Relaxed crystal structures

Y(HCO2)3 (R3m), relaxed in r2SCAN:
{"group": "R3m", "cell": {"a": 10.361, "c": 3.963}, "sites": [["Y", "3a", 0, 0, 0], ["H", "9b", 0.1612, 0.8388, 0.4754], ["C", "9b", 0.1796, 0.8204, 0.2119], ["O", "9b", 0.1315, 0.8685, 0.983], ["O", "9b", 0.2492, 0.7508, 0.1608]]}

LiMn2O3(OH)3 (Cm), relaxed in r2SCAN:
{"group": "Cm", "cell": {"a": 5.006, "b": 8.694, "c": 4.866, "beta": 111}, "sites": [["Li", "2a", 0, 0, 0], ["Mn", "4b", 0.0004, 0.3335, 0.0009], ["O", "2a", 0.4275, 0, 0.23], ["O", "4b", 0.9071, 0.1743, 0.2304], ["O", "2a", 0.5592, 0, 0.793], ["O", "4b", 0.1117, 0.1855, 0.792], ["H", "2a", 0.491, 0, 0.4516], ["H", "4b", 0.9822, 0.1819, 0.453]]}

LiMn2O3(OH)3 (Cm), relaxed in r2SCAN:
{"group": "Cm", "cell": {"a": 5.008, "b": 8.69, "c": 4.81, "beta": 110.49}, "sites": [["Li", "2a", 0, 0, 0], ["Mn", "4b", -0.017, 0.3337, 0.0005], ["O", "2a", 0.4262, 0, 0.221], ["O", "4b", 0.8916, 0.1765, 0.2263], ["O", "2a", 0.5605, 0, 0.7791], ["O", "4b", 0.1008, 0.1834, 0.7851], ["H", "2a", 0.4977, 0, 0.5513], ["H", "4b", 0.9725, 0.1822, 0.4533]]}

CoMnO2(OH)2 (Pm), relaxed in r2SCAN:
{"group": "Pm", "cell": {"a": 5.29, "b": 2.922, "c": 4.799, "beta": 109.37}, "sites": [["Mn", "1a", 0, 0, 0], ["Co", "1b", 0.5057, 0.5, -0.0072], ["O", "1a", 0.3874, 0, 0.2237], ["O", "1a", 0.6405, 0, 0.8018], ["H", "1a", 0.4749, 0, 0.4423], ["O", "1b", 0.9314, 0.5, 0.2372], ["O", "1b", 0.0835, 0.5, 0.7928], ["H", "1b", 0.9996, 0.5, 0.4638]]}

MnAlO2(OH)2 (Pm), relaxed in r2SCAN:
{"group": "Pm", "cell": {"a": 5.295, "b": 2.855, "c": 4.797, "beta": 110.36}, "sites": [["Mn", "1a", 0, 0, 0], ["Al", "1b", 0.5008, 0.5, 0.0048], ["O", "1a", 0.4451, 0, 0.2438], ["O", "1a", 0.5759, 0, 0.8008], ["H", "1a", 0.4996, 0, 0.472], ["O", "1b", 0.9075, 0.5, 0.232], ["O", "1b", 0.1119, 0.5, 0.805], ["H", "1b", 0.9923, 0.5, 0.4577]]}

MnO2H (C2/m), relaxed in r2SCAN:
{"group": "C2/m", "cell": {"a": 5.667, "b": 2.869, "c": 4.665, "beta": 108.35}, "sites": [["Mn", "2c", 0, 0, 0.5], ["O", "4i", 0.4231, 0, 0.7292], ["H", "2b", 0, 0.5, 0]]}

MnO2H (C2/m), relaxed in r2SCAN:
{"group": "C2/m", "cell": {"a": 9.386, "b": 2.872, "c": 5.674, "beta": 107.87}, "sites": [["Mn", "2a", 0, 0, 0], ["Mn", "2d", 0, 0.5, 0.5], ["O", "4i", 0.1188, 0, 0.6876], ["O", "4i", 0.1073, 0.5, 0.2011], ["H", "4i", 0.2389, 0, 0.7325]]}

CuMn2O4H (C2/m), relaxed in r2SCAN:
{"group": "C2/m", "cell": {"a": 5.631, "b": 2.871, "c": 10.493, "beta": 105.22}, "sites": [["Cu", "2a", 0, 0, 0], ["Mn", "4i", 0.2399, 0, 0.7183], ["O", "4i", 0.0752, 0, 0.18], ["O", "4i", 0.4479, 0, 0.3815], ["H", "2d", 0, 0.5, 0.5]]}

NaMn3O6H2 (C2/m), relaxed in r2SCAN:
{"group": "C2/m", "cell": {"a": 5.694, "b": 2.859, "c": 14.155, "beta": 92.87}, "sites": [["Mn", "2a", 0, 0, 0], ["Mn", "4i", 0.7679, 0, 0.3121], ["Na", "2d", 0, 0.5, 0.5], ["O", "4i", 0.3729, 0, 0.0718], ["O", "4i", 0.4021, 0, 0.2415], ["O", "4i", 0.1646, 0, 0.3902], ["H", "4i", 0.3881, 0, 0.1568]]}

MnO2H (P21/c), relaxed in PBEsol:
{"group": "P2_1/c", "cell": {"a": 5.24, "b": 5.191, "c": 5.245, "beta": 114.45}, "sites": [["Mn", "4e", 0.763, 0.0101, 0.755], ["O", "4e", 0.3731, 0.1251, 0.6292], ["O", "4e", 0.8735, 0.1281, 0.1233], ["H", "4e", 0.2756, 0.0207, 0.7334]]}

MnO2H (Cm), relaxed in LDA:
{"group": "Cm", "cell": {"a": 5.473, "b": 2.814, "c": 4.684, "beta": 109.38}, "sites": [["Mn", "2a", 0, 0, 0], ["O", "2a", 0.4275, 0, 0.2328], ["O", "2a", 0.5788, 0, 0.7799], ["H", "2a", 0.4989, 0, 0.4854]]}
